Relaxed structures: amorphous Hf60Ta35Si5 oxide

A learned potential made each cell by melting and quenching, and DFT then relaxed it at 0 K.

A cell of the glass, with its volume free (Hf19O70SiTa12), relaxed in r2SCAN+rVV10:
102
Lattice="10.9671 0 0 0 10.9671 0 0 0 10.9671" pbc="T T T"
O 3.214 1.141 0.145
O 3.23 9.449 0.414
O 7.872 10.774 0.487
O 0.492 8.929 0.684
Hf 8.11 1.961 0.805
O 10.142 1.96 0.823
Hf 4.756 2.571 0.783
O 5.215 0.215 0.932
O 3.479 4.318 1.007
O 7.594 5.902 1.121
Ta 2.288 7.911 1.112
O 6.52 8.715 1.35
O 4.038 7.185 1.712
O 0.968 0.179 1.943
Hf 3.095 0.081 1.981
O 5.861 4.188 1.988
O 6.593 1.688 2.172
O 8.374 3.328 2.383
O 9.698 5.426 2.409
O 0.867 7.167 2.385
Hf 6.708 10.573 2.35
Ta 10.726 1.536 2.52
Hf 4.341 5.315 2.541
O 3.84 1.994 2.551
O 8.776 0.662 2.674
Ta 7.697 5.053 2.829
O 2.365 9.161 2.751
O 1.108 2.795 2.853
O 4.728 10.124 2.995
Hf 0.373 9.328 3.055
O 6.086 6.272 3.452
Hf 4.907 8.116 3.451
Ta 10.594 6.445 3.649
O 9.542 8.178 3.586
O 6.785 8.861 3.893
Hf 7.826 1.965 4.014
O 2.747 0.5 4.11
O 3.566 6.753 4.122
O 10.886 0.001 4.171
Hf 2.571 2.528 4.174
O 3.7 4.295 4.23
O 6.462 0.517 4.35
O 9.872 2.362 4.297
O 6.954 3.777 4.481
O 1.003 5.535 4.61
O 8.669 5.869 4.563
O 0.786 8.35 4.746
Hf 4.578 0.19 4.878
Hf 7.963 7.865 5.146
O 4.273 9.075 5.256
O 4.306 2.199 5.52
O 1.166 2.178 5.633
Hf 5.329 4.002 5.576
Ta 10.473 1.148 5.712
Hf 2.708 5.852 5.676
O 8.476 1.008 5.844
O 4.745 5.741 6.334
O 9.689 7.441 6.285
O 7.419 9.367 6.534
O 7.248 6.562 6.643
Hf 0.373 8.51 6.632
O 10.118 10.244 6.665
O 4.123 0.081 6.84
O 2.711 3.997 6.812
O 10.77 4.852 6.77
O 2.325 7.59 6.76
Ta 9.029 5.546 6.955
Ta 3.535 9.188 7.02
O 1.599 10.169 6.995
O 8.236 3.899 7.255
O 5.678 3.253 7.391
Ta 8.363 10.663 7.42
O 10.407 1.862 7.486
Hf 0.849 3.333 7.542
Hf 3.946 2.216 7.835
O 4.895 8.352 7.861
Hf 5.599 6.491 8.126
O 2.036 1.529 8.242
O 7.61 1.114 8.383
Si 1.635 10.946 8.468
O 9.227 6.062 8.741
O 0.307 8.001 8.695
Hf 7.173 3.032 8.789
O 3.925 5.986 8.947
O 2.953 10.036 8.927
O 4.947 1.011 8.998
O 8.83 9.698 9.114
O 1.182 4.116 9.282
O 6.559 5.009 9.254
O 0.38 10.66 9.418
O 4.01 3.244 9.625
O 6.866 7.329 9.674
O 5.924 9.7 9.751
Ta 10.502 8.975 9.999
Hf 2.81 4.84 10.067
Ta 8.051 5.756 10.249
Ta 4.384 10.695 10.214
O 8.517 3.855 10.28
O 6.487 2.426 10.645
Ta 7.391 8.986 10.7
O 9.066 7.847 10.827
O 2.01 6.582 10.862

A cell of the glass, with its volume free (Hf19O67Si2Ta10), relaxed in r2SCAN+rVV10:
98
Lattice="10.7909 0 0 0 10.7909 0 0 0 10.7909" pbc="T T T"
O 6.793 7.491 0.001
O 7.75 0.006 0.189
O 2.36 10.11 0.18
O 10.594 2.532 0.334
Ta 9.417 0.97 0.546
Hf 1.77 3.23 0.844
O 3.708 4.961 0.88
O 6.11 5.175 0.861
O 1.643 7.42 0.887
O 6.104 2.605 0.987
Hf 7.927 6.142 1.032
O 5.462 10.757 1.004
O 9.565 7.384 1.149
Hf 3.5 0.545 1.274
Hf 0.343 6.01 1.383
O 10.317 10.415 1.49
O 3.669 2.61 1.728
O 1.642 1.38 1.84
Ta 5 3.961 1.911
O 9.277 4.723 1.97
O 8.673 1.885 2.11
O 1.274 4.455 2.343
Hf 10.144 8.742 2.596
O 6.926 6.714 2.927
O 3.534 10.539 3.088
O 6.994 3.989 3.229
O 0.217 6.917 3.228
Ta 8.844 3.346 3.296
O 8.379 8.827 3.348
O 5.741 9.032 3.283
Hf 0.976 0.594 3.637
O 1.001 9.31 3.645
O 10.688 2.441 3.718
O 4.612 4.722 3.674
O 3.432 7.981 3.751
Si 7.006 8.169 3.759
Si 4.268 9.34 3.906
O 9.856 0.009 4.219
Hf 0.937 4.072 4.404
Hf 6.335 5.482 4.486
O 9.687 4.664 4.585
O 2.307 5.625 4.619
Hf 1.679 7.535 4.559
O 2.695 3.147 4.747
O 8.085 2.44 5.105
O 6.987 7.482 5.235
O 6.995 10.468 5.163
O 1.909 0.628 5.323
O 4.414 9.789 5.489
Ta 8.705 0.363 5.627
Ta 3.642 4.485 5.658
O 5.527 3.604 5.91
O 4.955 6.15 5.942
O 7.544 5.106 6.113
O 10.777 7.142 6.063
O 2.462 8.271 6.277
O 0.672 4.282 6.409
Hf 9.726 5.355 6.591
O 9.957 1.449 6.676
Hf 2.703 10.307 6.74
Ta 7.159 3.011 6.763
O 8.883 9.695 6.863
Hf 5.963 10.343 6.887
O 2.745 5.688 7.036
O 7.299 1.171 7.134
O 4.404 0.764 7.217
Hf 6.79 6.765 7.229
O 3.265 3.434 7.301
O 0.688 10.042 7.261
Hf 3.779 7.315 7.549
O 5.701 8.414 7.495
Hf 10.277 8.383 7.541
O 8.677 7.035 7.674
O 8.629 3.744 7.771
Ta 0.273 1.019 8.101
O 2.236 0.977 8.267
Hf 1.655 4.615 8.413
O 10.59 5.413 8.428
O 3.214 9.055 8.494
Ta 3.866 2.121 8.557
O 5.836 2.632 8.645
O 0.441 2.865 8.588
O 5.446 6.09 8.617
O 6.139 10.551 9.056
O 0.573 8.273 9.243
O 2.957 6.562 9.37
O 10.139 0.365 9.551
O 2.729 3.309 9.738
Hf 9.654 3.85 9.653
O 8.207 2.3 10.084
O 4.307 1.352 10.233
O 8.487 5.288 10.2
Ta 2.217 8.429 10.156
Ta 6.439 1.483 10.334
Hf 4.807 6.307 10.511
O 0.748 4.779 10.565
Hf 6.074 9.335 10.618
O 4.338 8.239 10.789

A cell of the glass, with its volume free (Hf19O70SiTa12), relaxed in r2SCAN+rVV10:
102
Lattice="10.9252 0 0 0 10.9252 0 0 0 10.9252" pbc="T T T"
O 3.295 9.848 0.072
O 5.906 8.973 0.169
O 1.79 1.263 0.353
O 6.855 0.779 0.796
Hf 2.967 2.973 0.844
O 10.828 6.401 0.761
O 0.534 9.503 0.755
O 8.241 9.674 0.933
Si 5.704 1.888 0.951
O 3.993 4.648 1.047
Ta 5.852 4.898 1.104
O 0.786 3.339 1.165
O 5.22 6.823 1.171
Ta 1.002 7.777 1.342
Hf 7.094 7.848 1.448
O 9.158 4.483 1.633
O 2.897 7.579 1.633
O 4.377 1.371 1.754
O 6.283 3.135 1.835
O 9.188 1.807 2.07
Ta 8.267 0.164 2.248
O 7.136 5.861 2.218
Ta 10.411 3.275 2.51
O 2.86 3.147 2.919
O 8.629 7.759 2.906
O 0.276 7.85 3.098
O 5.769 8.405 3.051
O 9.685 10.274 3.24
Hf 4.067 7.2 3.333
Hf 8.8 5.767 3.455
O 10.576 4.791 3.637
O 7.015 10.842 3.574
Hf 4.022 1.518 3.716
O 2.212 0.858 3.845
O 2.29 6.001 3.828
O 4.842 5.439 3.995
O 2.668 8.456 4.147
O 10.654 2.343 4.276
Ta 9.566 8.795 4.403
O 4.493 10.617 4.376
Hf 3.103 4.334 4.506
O 7.633 4.953 4.821
Ta 5.858 9.369 4.757
O 4.73 3.006 4.904
Hf 2.074 10.201 4.954
O 9.869 6.873 5.105
Hf 1.159 7.127 5.06
O 7.676 8.564 5.08
O 0.403 9.078 5.243
O 4.829 7.882 5.403
Hf 5.955 4.531 5.734
O 1.905 3.345 5.9
Ta 0.139 2.415 6.11
O 9.257 9.947 6.114
O 0.816 0.579 6.299
O 3.6 5.22 6.333
O 3.161 10.118 6.507
O 9.767 3.912 6.591
O 0.829 5.771 6.631
O 6.193 9.855 6.65
O 2.252 7.744 6.776
O 4.828 1.154 7.128
Hf 9.791 5.926 7.133
O 5.92 5.973 7.132
Ta 7.839 9.009 7.15
O 6.795 3.3 7.215
O 9.693 1.521 7.29
O 8.119 7.137 7.26
Hf 4.146 7.001 7.38
O 10.495 8.067 7.583
Hf 10.567 10.479 7.703
Ta 2.464 4.202 7.822
O 0.88 2.993 8.02
O 4.107 3.497 8.116
Ta 4.011 10.622 8.055
Hf 8.602 2.992 8.189
Ta 1.184 7.45 8.448
O 2.623 5.976 8.529
Hf 5.612 2.192 8.581
O 8.476 5.086 8.623
O 3.989 8.72 8.614
O 8.688 10.134 8.57
O 1.17 9.464 8.734
O 6.873 8.557 8.826
O 2.697 0.627 8.948
O 10.779 6.036 9.047
Hf 6.901 6.46 8.956
O 7.514 1.682 9.214
O 5.487 0.143 9.334
O 4.942 6.649 9.361
O 0.022 0.596 9.5
O 2.249 3.642 9.939
Hf 0.582 2.469 9.968
O 9.748 3.398 9.968
Hf 7.149 10.29 10.048
O 1.891 7.635 10.286
O 6.587 4.782 10.35
Ta 1.672 10.485 10.41
O 4.907 2.466 10.578
Hf 9.492 5.391 10.599
O 8.082 6.888 10.723
Hf 4.086 7.98 10.702

A cell of the glass, with its volume free (Hf19O67Si2Ta10), relaxed in r2SCAN+rVV10:
98
Lattice="10.5357 0 0 0 10.5357 0 0 0 10.5357" pbc="T T T"
O 10.419 4.785 0.106
Ta 3.355 2.127 0.197
O 9.684 8.259 0.372
O 2.207 8.983 0.451
Hf 6.642 1.532 0.72
O 5.135 9.203 0.783
O 4.72 5.987 0.968
O 2.646 0.885 1.241
O 4.932 2.74 1.208
O 8.312 2.843 1.334
O 7.512 5.71 1.32
O 0.146 10.423 1.268
O 2.637 3.598 1.497
O 8.368 0.256 1.554
O 1.034 6.919 1.58
Hf 6.129 7.415 1.612
Hf 1.109 4.991 1.822
Ta 0.526 8.635 1.971
Hf 3.541 9.753 2.049
Ta 9.925 1.566 2.231
Hf 4.399 4.347 2.352
O 6.164 0.694 2.531
O 10.246 3.566 2.503
Ta 8.279 4.531 2.494
O 9.647 5.97 2.792
O 7.446 8.121 2.883
O 4.559 8.176 2.943
O 6.568 3.751 2.977
O 2.818 5.668 3.066
O 2.023 8.94 3.06
O 0.839 1.267 3.265
O 5.412 5.926 3.423
O 9.764 8.637 3.424
Hf 7.768 10.047 3.422
O 3.537 0.616 3.503
O 8.789 1.308 3.813
O 4.42 3.371 4.11
Hf 5.248 1.484 4.184
Ta 3.784 6.929 4.19
O 7.925 5.298 4.369
Ta 9.083 6.978 4.391
O 1.628 3.284 4.688
O 6.12 10.133 4.662
Hf 2.086 1.299 4.922
Hf 6.024 4.539 4.92
O 0.041 5.652 5.078
O 2.248 7.308 5.265
O 6.629 2.552 5.372
O 7.611 7.668 5.43
Si 0.488 4.071 5.468
O 9.694 3.201 5.6
O 4.245 5.577 5.56
O 0.849 10.46 5.624
O 4.844 8.049 5.724
O 4.089 1.043 5.77
O 8.341 10.134 5.768
O 10.076 7.798 5.929
Hf 8.424 1.8 6.063
Ta 6.518 9.063 6.237
Ta 1.083 6.698 6.611
O 1.226 4.668 6.817
O 6.299 5.3 6.851
Hf 10.18 9.63 6.915
O 2.123 1.747 7.037
Hf 4.645 6.61 7.288
O 9.661 1.02 7.5
O 6.102 10.523 7.455
O 1.428 8.458 7.58
Hf 4.089 1.145 7.715
O 7.825 2.946 7.704
O 2.649 6.213 7.793
O 4.951 2.932 7.884
O 6.158 7.94 7.855
O 3.972 9.635 8.213
Ta 6.407 4.022 8.338
O 10.372 3.454 8.447
O 10.492 6.434 8.376
O 8.819 8.815 8.459
Hf 0.813 1.677 8.557
Hf 1.237 4.891 8.932
O 4.884 5.357 9.032
O 0.489 10.132 8.962
O 7.987 5.258 9.089
Ta 2.352 9.225 9.131
O 2.577 0.701 9.286
O 3.921 7.657 9.441
Hf 5.823 9.352 9.376
O 2.192 3.093 9.471
Hf 8.78 7.103 9.491
Hf 8.949 3.544 9.843
O 7.321 0.141 9.881
O 4.933 1.077 9.941
O 6.841 3.166 10.015
Si 3.92 6.164 10.104
Hf 9.289 10.171 10.194
O 9.914 1.696 10.301
O 6.985 7.839 10.308
O 2.433 5.622 10.412

A cell of the glass, with its volume free (Hf19O70SiTa12), relaxed in r2SCAN+rVV10:
102
Lattice="10.9886 0 0 0 10.9886 0 0 0 10.9886" pbc="T T T"
O 1.204 1.498 0.158
O 7.506 8.158 0.452
O 6.179 10.564 0.499
Si 3.627 7.823 0.573
O 1.233 4.048 0.745
O 3.666 6.221 0.747
Hf 4.667 1.069 1.029
Hf 10.169 4.234 1.265
O 9.074 10.423 1.258
O 8.585 3.18 1.471
O 10.796 7.273 1.51
Hf 6.999 4.306 1.648
Ta 10.54 9.239 1.611
O 0.997 10.403 1.57
O 6.06 2.455 1.66
O 3.459 3.751 1.704
Ta 7.387 9.561 1.687
Ta 1.779 2.533 1.843
O 8.616 5.697 1.916
O 3.772 8.733 1.912
O 2.989 1.124 2.1
O 0.109 2.724 2.764
O 5.63 5.309 2.772
O 8.976 8.526 2.831
O 5.233 0.285 2.897
O 6.313 8.677 2.967
Ta 9.551 6.703 3.176
Ta 3.962 4.748 3.314
O 10.805 5.241 3.275
O 2.93 6.307 3.494
O 0.522 8.948 3.472
Hf 4.618 9.499 3.541
Hf 6.419 1.823 3.626
O 7.673 10.976 3.624
O 2.274 3.434 3.743
O 7.419 3.598 3.732
O 4.761 2.807 4.059
O 8.133 6.189 4.403
Ta 0.421 3.743 4.687
O 3.461 8.828 5.013
O 3.494 0.524 5.239
Ta 0.162 9.023 5.237
O 9.63 3.464 5.276
Ta 8.036 4.572 5.309
O 3.888 4.766 5.272
O 10.111 7.451 5.309
Hf 3.259 2.52 5.437
Hf 2.938 6.841 5.445
O 5.857 9.797 5.461
O 9.64 10.299 5.523
Ta 7.65 10.44 5.457
O 7.03 1.412 5.616
O 1.183 2.36 5.667
O 1.122 5.188 5.76
O 4.973 6.886 5.892
O 6.496 4.425 6.281
O 1.549 8.249 6.261
O 7.799 8.494 6.337
O 0.846 10.621 6.399
Hf 2.887 10.241 6.571
O 8.858 5.359 6.982
Hf 5.869 8.255 6.982
O 5.13 2.451 7.055
O 3.011 3.59 7.17
Hf 4.769 5.067 7.204
Hf 9.302 7.325 7.303
O 7.991 0.103 7.368
O 3.046 6.238 7.387
Ta 10.229 10.894 7.513
Ta 6.858 1.777 7.62
O 4.359 9.411 7.806
O 9.889 1.669 7.941
Hf 1.544 4.973 7.914
O 2.905 0.716 7.973
O 9.9 9.116 8.001
O 10.809 3.954 8.158
O 5.817 6.56 8.289
O 10.975 6.666 8.333
O 7.663 3.19 8.479
Hf 3.813 2.313 8.692
O 6.717 8.855 8.873
O 5.785 0.925 8.967
Hf 9.161 4.601 8.999
O 0.46 0.107 9.073
O 4.422 4.4 9.124
O 8.359 6.675 9.077
O 2.011 3.295 9.288
Hf 0.266 2.244 9.393
Hf 5.25 9.994 9.605
O 1.876 5.794 9.797
Ta 6.713 7.054 9.985
Hf 0.415 7.056 10.325
O 9.842 3.132 10.378
O 10.08 5.559 10.646
O 4.931 8.112 10.552
O 3.628 10.742 10.628
O 4.016 2.451 10.701
O 10.878 9.053 10.678
Hf 1.586 10.442 10.687
Hf 3.169 4.526 10.764
O 2.256 8.325 10.778
O 6.693 5.399 10.89

A cell of the glass, with its volume free (Hf19O67Si2Ta10), relaxed in r2SCAN+rVV10:
98
Lattice="10.7848 0 0 0 10.7848 0 0 0 10.7848" pbc="T T T"
O 10.208 0.944 0.052
O 3.106 1.971 0.298
O 0.882 3.171 0.298
O 8.688 3.071 0.529
Hf 8.013 6.744 0.618
O 0.913 7.532 0.573
O 3.939 7.507 0.572
Hf 1.281 1.114 0.72
Hf 9.322 9.972 0.702
Hf 4.904 5.849 0.856
Hf 2.585 8.816 1.046
O 5.588 1.566 1.233
O 3.192 4.843 1.235
Hf 10.134 4.15 1.328
O 4.177 9.961 1.621
O 7.401 9.823 1.675
O 0.736 10.043 1.678
O 0.898 5.348 1.945
O 9.357 8.124 1.873
O 6.549 6.914 2.043
O 5.804 4.562 2.297
O 8.914 5.621 2.266
Ta 5.787 10.559 2.365
O 9.452 0.066 2.711
O 1.563 1.353 2.728
Hf 0.297 7.163 2.663
O 1.997 8.106 2.829
O 3.676 3.016 2.865
O 10.073 3.075 2.968
O 7.035 1.293 3.076
Ta 5.692 2.785 3.078
Hf 2.385 4.664 3.197
Hf 7.316 5.646 3.505
Hf 8.362 9.099 3.518
O 4.658 0.891 3.61
Ta 0.59 10.394 3.636
Hf 8.86 1.813 3.823
O 7.446 3.567 3.785
O 6.33 9.579 3.908
O 3.652 5.944 3.967
Ta 2.958 1.59 4.124
O 10.482 8.769 4.072
O 0.583 5.664 4.272
O 2.244 10.554 4.511
O 1.988 3.246 4.651
O 8.07 7.415 4.694
O 10.549 0.926 4.843
O 5.28 2.999 4.877
O 8.398 10.36 5.102
O 8.725 5.071 5.212
O 6.13 5.561 5.19
Si 10.407 5.075 5.438
Ta 4.48 6.689 5.557
O 5.242 8.318 5.657
O 8.252 2.17 5.775
Hf 6.869 3.633 5.944
Hf 6.648 9.799 6.014
O 3.156 1.721 6.077
O 10.679 3.665 6.143
O 2.839 7.273 6.362
O 5.451 0.464 6.527
O 10.317 6.327 6.495
Hf 9.577 0.807 6.737
Ta 8.421 6.604 6.667
Hf 1.622 2.874 6.778
O 2.188 4.816 7.048
O 7.429 8.22 7.173
O 0.816 1.07 7.45
O 5.432 3.143 7.375
O 4.702 5.953 7.36
O 10.226 9.756 7.445
O 7.408 5.164 7.467
O 7.827 10.74 7.516
Ta 4.239 1.259 7.686
O 3.148 10.523 7.87
Ta 2.761 6.264 7.99
O 9.49 2.137 8.312
O 9.292 7.194 8.422
Hf 1.291 10.044 8.438
O 2.844 2.713 8.504
O 1.619 7.899 8.575
Hf 8.592 9.22 8.618
Hf 5.788 4.568 8.789
O 7.07 3.03 9.283
O 1.341 5.533 9.373
O 5.019 1.047 9.45
O 3.885 5.509 9.52
Ta 0.122 7.051 9.696
Ta 8.466 1.949 9.818
O 10.397 9.103 9.837
O 8.064 0.067 10.052
Hf 2.609 3.935 10.282
O 6.531 5.794 10.346
O 1.995 10.334 10.332
O 4.825 3.551 10.403
O 8.045 8.411 10.429
O 9.731 5.824 10.646
Si 4.695 1.95 10.731
